Relaxed structures from a DFT study of Ge on Al's site at the intrinsic stacking fault on (111) in AlP (F-43m)

They can include metastable forms, forms that only their symmetry keeps from distorting, and reference structures, such as a clean host or a free molecule. Many lattices were held, and may come from another functional. Learned potentials proposed many of the starting structures, and made any amorphous part.

A periodic cell with the fault and a point defect at one site (95 Al, 1 Ge and 96 P atoms, charge +1), relaxed in r2SCAN:
192
Lattice="11.6084 -6.7021 0 0 13.4042 0 0 0 25.2968" pbc="T T T"
P 5.806 -3.35 2.357
P 9.674 -3.35 2.355
P 0.001 0.001 2.356
P 3.871 0.001 2.356
P 7.74 0.001 2.357
P 1.936 3.352 2.356
P 5.806 3.352 2.355
P 9.674 3.352 2.357
P 0.001 6.703 2.357
P 3.87 6.703 2.357
P 7.74 6.703 2.357
P 1.936 10.053 2.355
Al 7.74 -4.468 3.142
Al 1.936 -1.117 3.139
Al 5.805 -1.116 3.141
Al 9.675 -1.116 3.142
Al 0 2.235 3.139
Al 3.871 2.235 3.139
Al 7.74 2.234 3.142
Al 1.936 5.586 3.141
Al 5.805 5.586 3.142
Al 9.675 5.586 3.141
Al 0.001 8.938 3.142
Al 3.871 8.938 3.142
P 7.74 -4.468 5.517
P 1.935 -1.118 5.514
P 5.805 -1.117 5.516
P 9.675 -1.116 5.517
P -0.001 2.236 5.514
P 3.871 2.236 5.515
P 7.739 2.234 5.517
P 1.935 5.587 5.516
P 5.803 5.586 5.517
P 9.673 5.586 5.516
P 0 8.938 5.517
P 3.87 8.938 5.517
Al 9.674 -5.586 6.298
Al 3.871 -2.232 6.298
Al 7.74 -2.234 6.298
Al 1.935 1.118 6.283
Al 5.804 1.116 6.298
Al 9.674 1.118 6.3
Al 0.002 4.469 6.298
Al 3.868 4.469 6.298
Al 7.738 4.468 6.298
Al 1.935 7.821 6.298
Al 5.804 7.82 6.3
Al -0.001 11.172 6.298
P 9.674 -5.585 8.678
P 3.869 -2.233 8.678
P 7.738 -2.234 8.673
P 1.934 1.117 8.666
P 5.803 1.117 8.678
P 9.673 1.117 8.676
P 0 4.467 8.678
P 3.868 4.468 8.678
P 7.739 4.468 8.673
P 1.934 7.819 8.673
P 5.803 7.819 8.676
P 0 11.171 8.678
Al 0.006 0.004 9.443
Al 3.862 0.004 9.443
Al 1.934 3.344 9.443
Al 5.805 -3.351 9.464
Al 9.671 -3.35 9.462
Al 7.739 -0.002 9.464
Al 5.806 3.352 9.462
Al 9.671 3.351 9.464
Al 0 6.703 9.464
Al 3.868 6.703 9.464
Al 7.738 6.701 9.464
Al 1.934 10.05 9.462
P 5.795 -3.342 11.845
P 9.663 -3.347 11.842
P 7.725 0.001 11.845
P 5.812 3.356 11.842
P 9.68 3.36 11.845
P 0.003 6.689 11.845
P 3.864 6.689 11.845
P 7.75 6.703 11.845
P 1.933 10.042 11.842
P 0.015 0.008 11.855
P 3.852 0.008 11.855
P 1.933 3.332 11.855
Ge 1.933 1.116 12.648
Al 9.672 1.116 12.642
Al 5.803 7.818 12.642
Al 9.659 -5.561 12.661
Al 7.729 -2.23 12.65
Al 11.579 -2.236 12.661
Al 5.815 1.141 12.661
Al 3.896 4.465 12.661
Al 7.746 4.472 12.65
Al 1.933 7.809 12.65
Al 0.014 11.146 12.661
Al 3.853 11.145 12.661
P 9.666 -5.58 15.025
P 7.736 -2.234 15.021
P 11.599 -2.233 15.025
P 1.934 1.116 15.006
P 5.81 1.122 15.025
P 9.672 1.116 15.015
P 3.877 4.469 15.025
P 7.739 4.468 15.021
P 1.934 7.816 15.021
P 5.803 7.818 15.015
P 0.001 11.161 15.025
P 3.866 11.16 15.025
Al 9.666 -3.348 15.825
Al 3.895 -0.017 15.805
Al 7.745 -0.003 15.816
Al 11.606 0.006 15.816
Al 9.668 3.345 15.816
Al 1.934 3.381 15.805
Al 5.81 3.354 15.825
Al 3.87 6.708 15.816
Al 7.731 6.699 15.816
Al 11.581 6.686 15.805
Al 1.934 10.044 15.825
Al 5.809 10.047 15.816
P 9.671 -3.35 18.185
P 0.008 0.004 18.166
P 3.862 0.004 18.166
P 7.738 0.001 18.178
P 11.607 -0.002 18.178
P 1.935 3.341 18.166
P 9.676 3.35 18.178
P 5.807 3.352 18.185
P 3.871 6.7 18.178
P 7.739 6.703 18.178
P 1.935 10.049 18.185
P 5.802 10.051 18.178
Al 11.606 -4.467 18.969
Al 5.803 -1.117 18.964
Al 9.672 -1.116 18.975
Al 3.873 2.235 18.969
Al 7.742 2.234 18.975
Al 1.935 5.582 18.964
Al 5.806 5.586 18.975
Al 9.676 5.585 18.964
Al -0.001 8.933 18.975
Al 3.871 8.933 18.975
Al 7.736 8.936 18.975
Al 1.935 12.283 18.969
P 7.739 -4.468 21.338
P 1.936 -1.116 21.333
P 5.802 -1.115 21.33
P 9.674 -1.117 21.339
P 0.002 2.233 21.333
P 3.87 2.233 21.333
P 7.741 2.234 21.339
P 1.936 5.581 21.33
P 5.806 5.586 21.339
P 9.678 5.587 21.33
P 0.001 8.935 21.338
P 3.871 8.935 21.339
Al 9.675 -5.585 22.125
Al 3.87 -2.234 22.125
Al 7.737 -2.233 22.124
Al 1.936 1.117 22.126
Al 5.805 1.117 22.125
Al 9.675 1.117 22.13
Al 0.001 4.468 22.125
Al 3.871 4.468 22.125
Al 7.743 4.47 22.125
Al 1.936 7.816 22.125
Al 5.805 7.819 22.13
Al 0.001 11.17 22.125
P 9.675 -5.584 24.493
P 3.871 -2.233 24.493
P 7.739 -2.233 24.493
P 1.936 1.118 24.494
P 5.805 1.118 24.493
P 9.675 1.118 24.497
P 0.002 4.468 24.493
P 3.871 4.468 24.493
P 7.742 4.47 24.493
P 1.936 7.818 24.493
P 5.806 7.82 24.497
P 0.002 11.171 24.493
Al 5.805 -3.35 25.282
Al 9.674 -3.35 25.28
Al 0.002 0.001 25.281
Al 3.871 0.001 25.281
Al 7.74 0.001 25.282
Al 1.936 3.352 25.281
Al 5.807 3.352 25.28
Al 9.676 3.352 25.282
Al 0.002 6.702 25.282
Al 3.871 6.702 25.282
Al 7.741 6.703 25.282
Al 1.936 10.053 25.28

A periodic cell with the fault and a point defect at one site (95 Al, 1 Ge and 96 P atoms, charge +1), relaxed in r2SCAN:
192
Lattice="11.6084 -6.7021 0 0 13.4042 0 0 0 25.2968" pbc="T T T"
P 11.606 -6.702 2.355
P 5.806 -3.353 2.36
P 9.671 -3.349 2.357
P 3.869 0 2.357
P 7.737 0 2.354
P 11.607 0.005 2.36
P 5.798 3.349 2.36
P 9.671 3.35 2.357
P 1.934 3.353 2.357
P 3.868 6.702 2.354
P 7.735 6.702 2.356
P 1.934 10.052 2.357
Al 7.741 -4.47 3.144
Al 11.607 -4.466 3.131
Al 1.934 -1.117 3.131
Al 5.805 -1.118 3.139
Al 9.672 -1.114 3.139
Al 3.863 2.232 3.144
Al 7.735 2.233 3.139
Al 11.607 2.239 3.144
Al 1.933 5.588 3.139
Al 5.8 5.584 3.139
Al 9.671 5.585 3.131
Al 3.87 8.935 3.139
P 7.746 -4.471 5.528
P 1.943 -1.121 5.511
P 5.809 -1.119 5.515
P 9.675 -1.112 5.515
P 0.001 2.242 5.511
P 3.864 2.231 5.529
P 7.736 2.232 5.515
P 1.936 5.59 5.515
P 5.801 5.583 5.515
P 9.668 5.582 5.512
P 0.001 8.944 5.528
P 3.874 8.934 5.515
Al 9.688 -5.592 6.277
Al 3.88 -2.239 6.296
Al 7.745 -2.232 6.301
Al 1.922 1.109 6.276
Al 5.804 1.112 6.301
Al 9.671 1.121 6.301
Al 0.001 4.479 6.296
Al 3.865 4.47 6.301
Al 7.731 4.463 6.296
Al 1.94 7.823 6.301
Al 5.807 7.814 6.301
Al 0.001 11.186 6.277
P 9.688 -5.592 8.681
P 3.882 -2.239 8.67
P 7.75 -2.242 8.674
P 1.927 1.111 8.681
P 5.797 1.115 8.674
P 9.68 1.128 8.674
P 0.004 4.479 8.669
P 3.865 4.46 8.674
P 7.734 4.463 8.67
P 1.935 7.83 8.674
P 5.818 7.817 8.673
P 0.003 11.184 8.681
Al 5.816 -3.356 9.479
Al 9.692 -3.326 9.49
Ge 0.004 0.001 9.471
Al 3.887 -0.025 9.49
Al 7.742 0 9.476
Al 5.8 3.346 9.479
Al 1.924 3.376 9.49
Al 9.649 3.351 9.49
Al 0.004 6.712 9.479
Al 3.873 6.702 9.476
Al 7.728 6.677 9.49
Al 1.967 10.054 9.49
P 0.004 0 11.831
P 7.743 0 11.848
P 0.004 6.703 11.85
P 3.874 6.702 11.848
P 5.81 -3.352 11.85
P 9.68 -3.343 11.853
P 3.88 -0.006 11.854
P 9.67 3.349 11.854
P 1.937 3.358 11.854
P 5.807 3.35 11.85
P 7.737 6.696 11.854
P 1.947 10.05 11.854
Al 9.652 -5.571 12.64
Al 1.964 1.131 12.64
Al 0.004 11.141 12.64
Al 3.88 -2.238 12.659
Al 7.737 -2.23 12.652
Al 5.815 1.12 12.652
Al 9.677 1.11 12.652
Al 0.004 4.475 12.659
Al 3.879 4.472 12.652
Al 7.737 4.464 12.659
Al 1.939 7.812 12.652
Al 5.802 7.822 12.652
P 9.682 -5.589 15.008
P 3.874 -2.236 15.025
P 7.742 -2.235 15.021
P 1.932 1.113 15.008
P 5.806 1.116 15.022
P 9.676 1.117 15.022
P 0.002 4.469 15.025
P 3.871 4.467 15.021
P 7.74 4.467 15.025
P 1.937 7.819 15.022
P 5.807 7.818 15.021
P 0.003 11.176 15.008
Al 5.809 -3.353 15.816
Al 9.676 -3.352 15.809
Al 0.002 -0.001 15.813
Al 3.871 -0.001 15.81
Al 7.741 0 15.815
Al 5.804 3.349 15.816
Al 1.937 3.35 15.809
Al 9.676 3.351 15.809
Al 0.002 6.704 15.816
Al 3.872 6.701 15.814
Al 7.742 6.701 15.809
Al 1.937 10.053 15.81
P 5.803 -3.351 18.179
P 9.673 -3.354 18.174
P 0 -0.001 18.176
P 3.867 0.001 18.174
P 7.738 -0.001 18.178
P 1.935 3.348 18.174
P 5.804 3.351 18.179
P 9.676 3.351 18.174
P 0 6.701 18.179
P 3.869 6.701 18.178
P 7.741 6.703 18.174
P 1.932 10.054 18.175
Al 7.738 -4.469 18.968
Al 1.935 -1.118 18.967
Al 5.802 -1.117 18.967
Al 9.673 -1.119 18.966
Al 0 2.234 18.967
Al 3.869 2.234 18.968
Al 7.74 2.234 18.966
Al 1.935 5.583 18.967
Al 5.805 5.586 18.966
Al 9.673 5.584 18.967
Al -0.001 8.935 18.968
Al 3.867 8.936 18.967
P 11.606 -4.468 21.335
P 5.801 -1.117 21.335
P 9.671 -1.119 21.335
P 3.867 2.234 21.335
P 7.737 2.234 21.335
P 11.606 2.234 21.335
P 1.932 5.584 21.335
P 5.803 5.585 21.334
P 9.671 5.585 21.335
P 3.866 8.936 21.335
P 7.736 8.936 21.335
P 1.932 12.287 21.335
Al 7.736 -2.234 22.122
Al 11.606 -2.234 22.124
Al 1.932 1.117 22.122
Al 5.802 1.117 22.122
Al 9.671 1.116 22.122
Al 3.868 4.468 22.122
Al 7.736 4.468 22.124
Al 11.606 4.468 22.122
Al 1.932 7.818 22.122
Al 5.801 7.819 22.122
Al 9.671 7.819 22.122
Al 3.867 11.17 22.124
P 7.735 -2.234 24.493
P 11.605 -2.233 24.496
P 1.932 1.117 24.494
P 5.801 1.117 24.493
P 9.671 1.117 24.493
P 3.867 4.468 24.493
P 7.735 4.467 24.496
P 11.605 4.468 24.494
P 1.931 7.819 24.493
P 5.801 7.819 24.493
P 9.67 7.819 24.493
P 3.867 11.17 24.496
Al 9.67 -3.351 25.278
Al 3.867 0 25.278
Al 7.736 0 25.277
Al 11.605 0.002 25.28
Al 5.799 3.35 25.281
Al 1.932 3.351 25.278
Al 9.671 3.35 25.278
Al 3.866 6.702 25.277
Al 7.735 6.702 25.278
Al 11.605 6.702 25.276
Al 1.932 10.052 25.278
Al 5.803 10.052 25.28

A periodic cell with the fault and a point defect at one site (95 Al, 1 Ge and 96 P atoms, charge +1), relaxed in r2SCAN:
192
Lattice="11.6084 -6.7021 0 0 13.4042 0 0 0 25.2968" pbc="T T T"
P 5.804 -3.352 2.356
P 9.675 -3.353 2.357
P 0.001 -0.001 2.357
P 3.87 -0.001 2.356
P 7.74 -0.001 2.359
P 1.936 3.349 2.356
P 9.675 3.35 2.356
P 5.806 3.35 2.356
P 0.001 6.699 2.356
P 3.87 6.701 2.359
P 7.74 6.701 2.356
P 1.936 10.052 2.356
Al 7.739 -4.469 3.143
Al 1.936 -1.118 3.144
Al 5.805 -1.118 3.145
Al 9.675 -1.119 3.145
Al 0.001 2.233 3.144
Al 3.871 2.233 3.143
Al 7.74 2.233 3.145
Al 1.935 5.583 3.145
Al 5.806 5.584 3.145
Al 9.675 5.584 3.144
Al 0.001 8.934 3.143
Al 3.87 8.935 3.145
P 7.741 -4.469 5.516
P 1.938 -1.118 5.516
P 5.807 -1.118 5.517
P 9.677 -1.118 5.517
P 0.003 2.233 5.516
P 3.873 2.233 5.516
P 7.742 2.233 5.517
P 1.937 5.584 5.517
P 5.807 5.584 5.517
P 9.676 5.584 5.516
P 0.003 8.934 5.515
P 3.873 8.935 5.517
Al 9.676 -5.586 6.299
Al 3.873 -2.235 6.302
Al 7.743 -2.235 6.302
Al 1.938 1.116 6.299
Al 5.807 1.116 6.301
Al 9.676 1.116 6.301
Al 0.003 4.467 6.302
Al 3.872 4.467 6.302
Al 7.742 4.467 6.302
Al 1.938 7.818 6.301
Al 5.808 7.818 6.302
Al 0.003 11.169 6.298
P 9.676 -5.584 8.674
P 3.873 -2.234 8.678
P 7.744 -2.234 8.676
P 1.94 1.118 8.674
P 5.808 1.116 8.676
P 9.677 1.118 8.676
P 0.004 4.467 8.678
P 3.873 4.468 8.676
P 7.743 4.468 8.677
P 1.939 7.82 8.676
P 5.808 7.818 8.676
P 0.004 11.168 8.674
Al 0.004 0 9.449
Al 5.809 -3.352 9.463
Al 9.677 -3.351 9.464
Al 3.873 0 9.464
Al 7.743 0 9.465
Al 1.939 3.351 9.465
Al 5.807 3.351 9.463
Al 9.678 3.351 9.464
Al 0.004 6.703 9.463
Al 3.873 6.702 9.465
Al 7.743 6.702 9.464
Al 1.938 10.053 9.464
P 5.807 -3.35 11.845
P 0.002 0 11.839
P 7.742 0.001 11.847
P 5.807 3.352 11.845
P 0.003 6.703 11.845
P 3.872 6.703 11.848
P 9.677 -3.351 11.851
P 3.871 0.001 11.851
P 1.937 3.351 11.852
P 9.677 3.353 11.851
P 7.743 6.703 11.851
P 1.937 10.055 11.851
Al 9.682 -5.588 12.613
Al 3.874 -2.235 12.633
Al 7.74 -2.233 12.634
Al 1.93 1.114 12.612
Al 5.808 1.119 12.633
Al 9.677 1.116 12.633
Al 0.002 4.472 12.632
Al 3.874 4.469 12.633
Al 7.739 4.468 12.632
Al 1.936 7.819 12.633
Al 5.806 7.822 12.633
Al 0.002 11.178 12.613
P 9.69 -5.594 15.026
P 3.878 -2.238 15.014
P 7.747 -2.242 15.014
P 1.919 1.109 15.025
P 5.792 1.116 15.014
P 9.678 1.13 15.014
P 0 4.48 15.014
P 3.861 4.46 15.014
P 7.73 4.464 15.014
P 1.931 7.832 15.014
P 5.816 7.818 15.014
P 0 11.19 15.025
Al 5.813 -3.355 15.814
Al 9.688 -3.327 15.825
Ge 0 0.001 15.816
Al 3.883 -0.023 15.825
Al 7.739 0.001 15.806
Al 5.796 3.347 15.814
Al 1.92 3.375 15.825
Al 9.646 3.353 15.825
Al 0 6.713 15.814
Al 3.869 6.703 15.807
Al 7.726 6.679 15.825
Al 1.962 10.055 15.825
P 11.605 -6.702 18.165
P 5.802 -3.351 18.178
P 9.666 -3.347 18.182
P 3.873 0.004 18.182
P 7.737 0.001 18.173
P 11.606 0.001 18.178
P 9.671 3.345 18.182
P 1.938 3.355 18.182
P 5.801 3.352 18.178
P 3.867 6.703 18.173
P 7.731 6.706 18.182
P 1.932 10.047 18.182
Al 7.731 -4.464 18.98
Al 11.607 -4.436 18.967
Al 1.959 -1.132 18.966
Al 5.809 -1.12 18.975
Al 9.67 -1.109 18.975
Al 3.872 2.238 18.98
Al 7.73 2.23 18.975
Al 11.606 2.228 18.979
Al 1.934 5.594 18.975
Al 5.794 5.583 18.975
Al 9.644 5.57 18.966
Al 3.874 8.932 18.975
P 11.605 -4.478 21.327
P 5.801 -1.116 21.338
P 9.67 -1.118 21.338
P 3.868 2.235 21.341
P 7.737 2.233 21.337
P 11.605 2.231 21.34
P 1.933 5.584 21.338
P 5.801 5.586 21.338
P 9.679 5.589 21.327
P 3.865 8.935 21.338
P 7.734 8.937 21.341
P 1.924 12.291 21.327
Al 7.735 -2.233 22.133
Al 11.605 -2.237 22.124
Al 1.935 1.118 22.129
Al 5.803 1.117 22.133
Al 9.67 1.115 22.133
Al 3.868 4.469 22.133
Al 7.738 4.469 22.124
Al 11.606 4.464 22.129
Al 1.932 7.817 22.133
Al 5.8 7.819 22.133
Al 9.668 7.82 22.13
Al 3.865 11.171 22.124
P 7.737 -2.235 24.497
P 11.607 -2.239 24.49
P 1.933 1.115 24.494
P 5.803 1.116 24.497
P 9.672 1.115 24.497
P 3.869 4.467 24.497
P 7.74 4.469 24.49
P 11.607 4.468 24.493
P 1.933 7.817 24.497
P 5.802 7.818 24.497
P 9.673 7.818 24.494
P 3.865 11.171 24.49
Al 9.672 -3.353 25.285
Al 3.868 -0.001 25.285
Al 7.738 -0.001 25.288
Al 11.607 -0.004 25.284
Al 1.934 3.35 25.285
Al 9.673 3.35 25.285
Al 5.805 3.351 25.284
Al 3.868 6.701 25.288
Al 7.738 6.701 25.285
Al 11.607 6.701 25.285
Al 1.933 10.052 25.285
Al 5.8 10.053 25.284

A periodic cell with the fault and a point defect at one site (95 Al, 1 Ge and 96 P atoms, charge +1), relaxed in r2SCAN:
192
Lattice="11.6084 -6.7021 0 0 13.4042 0 0 0 25.2968" pbc="T T T"
P 5.807 -3.353 2.355
P 9.679 -3.354 2.369
P 3.875 -0.003 2.352
P 7.742 -0.002 2.355
P 5.797 3.348 2.37
P 9.669 3.35 2.355
P 1.934 3.359 2.352
P -0.001 6.708 2.355
P 3.868 6.707 2.355
P 7.734 6.7 2.355
P 11.601 6.699 2.352
P 1.934 10.061 2.369
Al 1.934 -1.1 3.119
Al 5.812 -1.121 3.137
Al 9.678 -1.114 3.141
Al 0.013 2.227 3.119
Al 3.855 2.226 3.118
Al 7.737 2.23 3.142
Al 11.604 2.239 3.141
Al 1.934 5.596 3.137
Al 5.798 5.587 3.141
Al 9.664 5.581 3.137
Al 3.873 8.94 3.141
Al 7.739 8.932 3.141
P 7.75 -4.47 5.514
P 1.936 -1.102 5.524
P 5.814 -1.121 5.511
P 9.682 -1.123 5.514
P 0.014 2.227 5.524
P 3.858 2.228 5.523
P 7.73 2.232 5.515
P 1.936 5.597 5.511
P 5.798 5.579 5.515
P 9.666 5.581 5.511
P 0.004 8.947 5.514
P 3.868 8.947 5.515
Al 3.899 -2.233 6.325
Al 7.749 -2.238 6.313
Ge 1.937 1.118 6.311
Al 5.819 1.093 6.325
Al 9.675 1.118 6.311
Al 0.015 4.494 6.324
Al 3.856 4.494 6.325
Al 7.731 4.464 6.313
Al 11.581 4.469 6.324
Al 1.936 7.83 6.313
Al 5.805 7.82 6.311
Al 9.661 7.796 6.324
P 9.67 -5.581 8.681
P 7.741 -2.233 8.677
P 11.605 -2.229 8.681
P 1.937 1.118 8.662
P 5.812 1.121 8.682
P 9.676 1.119 8.676
P 3.877 4.473 8.681
P 7.741 4.469 8.677
P 1.937 7.82 8.677
P 5.807 7.82 8.676
P 0.002 11.165 8.681
P 3.873 11.164 8.681
Al 5.813 -3.355 9.482
Al 9.671 -3.347 9.483
Al 3.898 -0.015 9.472
Al 7.748 -0.003 9.482
Al 9.669 3.348 9.482
Al 1.937 3.382 9.472
Al 5.812 3.355 9.483
Al 0.002 6.711 9.482
Al 3.872 6.711 9.482
Al 7.734 6.699 9.482
Al 11.585 6.688 9.471
Al 1.937 10.048 9.483
P 9.675 -3.35 11.85
P 0.009 0.004 11.839
P 3.866 0.004 11.839
P 1.937 3.344 11.839
P 5.807 -3.351 11.85
P 7.741 0.001 11.851
P 5.807 3.352 11.85
P 9.676 3.352 11.851
P 0.002 6.703 11.85
P 3.871 6.702 11.85
P 7.741 6.703 11.85
P 1.937 10.053 11.85
Al 9.676 -5.584 12.643
Al 3.871 -2.234 12.644
Al 7.74 -2.233 12.649
Al 5.806 1.118 12.644
Al 0.001 4.468 12.644
Al 3.872 4.468 12.644
Al 7.742 4.469 12.65
Al 1.937 7.819 12.65
Al 5.806 7.819 12.65
Al 0.003 11.171 12.644
Al 1.937 1.117 12.652
Al 9.676 1.118 12.65
P 9.676 -5.586 15.015
P 3.871 -2.232 15.016
P 7.74 -2.234 15.02
P 1.936 1.117 15.02
P 5.804 1.116 15.016
P 9.675 1.117 15.021
P 0.003 4.467 15.015
P 3.869 4.467 15.016
P 7.74 4.468 15.02
P 1.936 7.82 15.02
P 5.805 7.819 15.021
P 0.001 11.172 15.016
Al 5.805 -3.35 15.808
Al 9.676 -3.352 15.806
Al 0 0 15.809
Al 3.871 0 15.81
Al 7.739 0 15.808
Al 1.936 3.352 15.809
Al 5.804 3.35 15.806
Al 9.675 3.352 15.808
Al 0.001 6.702 15.808
Al 3.87 6.702 15.808
Al 7.741 6.702 15.808
Al 1.936 10.055 15.806
P 5.803 -3.351 18.176
P 9.673 -3.352 18.173
P -0.001 0 18.177
P 3.869 0 18.177
P 7.737 0 18.176
P 1.934 3.351 18.177
P 5.803 3.351 18.174
P 9.674 3.351 18.176
P 0 6.701 18.176
P 3.869 6.701 18.176
P 7.739 6.702 18.176
P 1.934 10.053 18.174
Al 7.738 -4.468 18.962
Al 1.934 -1.118 18.963
Al 5.804 -1.117 18.965
Al 9.673 -1.118 18.962
Al -0.001 2.234 18.963
Al 3.869 2.234 18.964
Al 7.738 2.234 18.962
Al 1.934 5.585 18.965
Al 5.804 5.585 18.962
Al 9.673 5.585 18.965
Al 0 8.936 18.962
Al 3.868 8.936 18.962
P 7.737 -4.468 21.333
P 11.606 -4.468 21.334
P 5.803 -1.118 21.338
P 9.671 -1.117 21.334
P 3.868 2.234 21.335
P 7.737 2.234 21.334
P 11.607 2.234 21.334
P 1.933 5.586 21.337
P 5.802 5.585 21.334
P 9.671 5.584 21.337
P 3.867 8.936 21.334
P 1.933 12.287 21.335
Al 9.671 -5.585 22.119
Al 7.739 -2.235 22.121
Al 11.606 -2.234 22.119
Al 1.933 1.117 22.117
Al 5.803 1.117 22.119
Al 9.672 1.117 22.118
Al 3.868 4.468 22.119
Al 7.735 4.467 22.122
Al 11.606 4.467 22.119
Al 1.933 7.821 22.122
Al 5.802 7.819 22.118
Al 3.868 11.169 22.119
P 7.741 -2.236 24.497
P 11.606 -2.232 24.494
P 1.933 1.117 24.492
P 5.804 1.117 24.495
P 9.672 1.118 24.492
P 3.868 4.47 24.495
P 7.733 4.466 24.498
P 11.605 4.467 24.494
P 1.933 7.824 24.498
P 5.802 7.819 24.492
P 9.67 7.819 24.494
P 3.869 11.169 24.495
Al 5.805 -3.352 25.276
Al 9.676 -3.353 25.282
Al 3.869 0 25.269
Al 7.739 -0.001 25.276
Al 11.606 0.003 25.276
Al 5.797 3.348 25.283
Al 1.933 3.353 25.269
Al 9.669 3.35 25.276
Al 3.867 6.705 25.276
Al 7.734 6.701 25.276
Al 11.605 6.702 25.268
Al 1.933 10.059 25.282

A periodic cell with the fault and a point defect at one site (95 Al, 1 Ge and 96 P atoms, charge +1), relaxed in r2SCAN:
192
Lattice="11.6084 -6.7021 0 0 13.4042 0 0 0 25.2968" pbc="T T T"
Al 9.669 -3.348 0.001
Al 9.668 3.346 -0.003
Al 5.811 3.354 0
Al 3.871 6.71 -0.003
Al 7.733 6.699 -0.002
Al 1.936 10.047 0.001
P 0.008 0.003 2.349
P 3.862 0.003 2.349
P 1.935 3.341 2.349
P 9.672 -3.351 2.362
P 7.739 0 2.36
P 9.675 3.35 2.36
P 5.806 3.351 2.362
P -0.001 6.7 2.36
P 3.871 6.7 2.36
P 7.74 6.702 2.36
P 1.935 10.05 2.362
P 5.803 10.052 2.36
Al 5.802 -1.117 3.147
Al 1.935 5.582 3.147
Al 9.676 5.585 3.146
Al 11.606 -4.468 3.151
Al 9.673 -1.117 3.155
Al 3.873 2.234 3.151
Al 7.741 2.233 3.155
Al 5.806 5.585 3.155
Al 0 8.933 3.155
Al 3.87 8.933 3.155
Al 7.738 8.936 3.155
Al 1.935 12.283 3.151
P 1.934 -1.118 5.516
P 5.801 -1.117 5.513
P 9.672 -1.118 5.519
P 0 2.232 5.516
P 3.868 2.232 5.516
P 7.739 2.233 5.519
P 1.934 5.58 5.513
P 5.804 5.584 5.519
P 9.676 5.585 5.513
P -0.001 8.934 5.519
P 3.869 8.934 5.519
P 7.738 8.935 5.519
Al 7.736 -2.234 6.306
Al 1.934 1.115 6.308
Al 5.804 1.116 6.308
Al 9.673 1.115 6.31
Al -0.001 4.466 6.307
Al 3.869 4.466 6.308
Al 7.741 4.468 6.306
Al 1.934 7.815 6.306
Al 5.804 7.818 6.31
Al 9.673 7.818 6.307
Al 0 11.168 6.307
Al 3.869 11.168 6.307
P 7.737 -2.234 8.675
P 1.934 1.116 8.676
P 5.803 1.116 8.675
P 9.673 1.116 8.678
P -0.001 4.467 8.675
P 3.869 4.467 8.675
P 7.74 4.468 8.675
P 1.934 7.817 8.675
P 5.803 7.818 8.678
P 9.673 7.818 8.675
P -0.001 11.169 8.675
P 3.869 11.169 8.675
Al 5.803 -3.352 9.47
Al 9.672 -3.352 9.468
Al 3.869 -0.001 9.469
Al 7.738 -0.001 9.47
Al 1.934 3.35 9.469
Al 5.804 3.35 9.468
Al 9.673 3.351 9.47
Al 0 6.701 9.47
Al 3.868 6.701 9.47
Al 7.739 6.701 9.47
Al 1.934 10.051 9.468
Al -0.001 13.403 9.469
P 5.805 -3.35 11.848
P 9.673 -3.351 11.846
P -0.001 0 11.847
P 3.87 0 11.847
P 7.739 -0.001 11.848
P 1.934 3.352 11.848
P 5.804 3.351 11.846
P 9.673 3.352 11.848
P 0.001 6.703 11.848
P 3.868 6.702 11.848
P 7.739 6.701 11.848
P 1.935 10.053 11.846
Al 9.673 -5.584 12.635
Al 3.869 -2.235 12.635
Al 7.74 -2.235 12.638
Al 1.934 1.117 12.634
Al 5.804 1.118 12.636
Al 9.673 1.117 12.635
Al -0.001 4.468 12.636
Al 3.87 4.468 12.636
Al 7.737 4.467 12.638
Al 1.935 7.821 12.638
Al 5.804 7.819 12.635
Al 0 11.17 12.635
P 9.673 -5.584 15.017
P 3.871 -2.234 15.017
P 7.744 -2.235 15.021
P 1.935 1.118 15.016
P 5.807 1.118 15.017
P 9.674 1.118 15.015
P 0 4.471 15.017
P 3.871 4.471 15.017
P 7.736 4.467 15.021
P 1.936 7.825 15.021
P 5.805 7.82 15.015
P 0 11.17 15.017
Al 5.808 -3.351 15.797
Al 9.679 -3.352 15.803
Al 0 0 15.789
Al 3.871 0 15.789
Al 7.742 0 15.797
Al 5.8 3.35 15.804
Al 1.936 3.354 15.789
Al 9.672 3.351 15.797
Al 0.001 6.706 15.797
Al 3.87 6.706 15.797
Al 7.737 6.702 15.797
Al 1.936 10.06 15.803
P 5.81 -3.352 18.173
P 9.682 -3.353 18.187
P 3.878 -0.002 18.169
P 7.744 -0.001 18.173
P 5.799 3.349 18.187
P 1.936 3.36 18.169
P 9.671 3.351 18.173
P 0.002 6.708 18.173
P 3.871 6.708 18.173
P 7.737 6.701 18.173
P 11.603 6.7 18.169
P 1.936 10.062 18.187
Al 1.936 -1.099 18.936
Al 0.015 2.228 18.936
Al 3.857 2.228 18.936
Al 5.815 -1.121 18.955
Al 9.68 -1.114 18.959
Al 7.739 2.231 18.959
Al 11.606 2.239 18.959
Al 1.936 5.597 18.955
Al 5.801 5.588 18.959
Al 9.667 5.582 18.955
Al 3.875 8.941 18.959
Al 7.742 8.933 18.959
P 7.751 -4.47 21.332
P 1.937 -1.102 21.341
P 5.815 -1.121 21.33
P 9.683 -1.123 21.332
P 0.014 2.228 21.341
P 3.858 2.228 21.341
P 7.73 2.232 21.332
P 1.936 5.597 21.33
P 5.798 5.578 21.332
P 9.666 5.581 21.33
P 0.004 8.948 21.332
P 3.868 8.947 21.332
Al 3.899 -2.233 22.143
Al 7.75 -2.238 22.131
Ge 1.936 1.118 22.128
Al 5.82 1.094 22.143
Al 9.675 1.118 22.128
Al 0.015 4.494 22.143
Al 3.857 4.494 22.143
Al 7.732 4.464 22.132
Al 11.582 4.469 22.143
Al 1.936 7.831 22.131
Al 5.806 7.82 22.128
Al 9.661 7.796 22.143
P 9.669 -5.582 24.5
P 7.74 -2.234 24.496
P 11.604 -2.231 24.501
P 1.936 1.117 24.48
P 5.811 1.12 24.501
P 9.675 1.117 24.494
P 3.876 4.472 24.501
P 7.74 4.468 24.496
P 1.936 7.819 24.496
P 5.805 7.819 24.493
P 0.001 11.163 24.5
P 3.871 11.163 24.5
Al 5.812 -3.356 25.294
Al 3.896 -0.015 25.284
Al 7.747 -0.003 25.294
Al 1.936 3.381 25.285
Al 0 6.71 25.294
Al 11.583 6.687 25.284
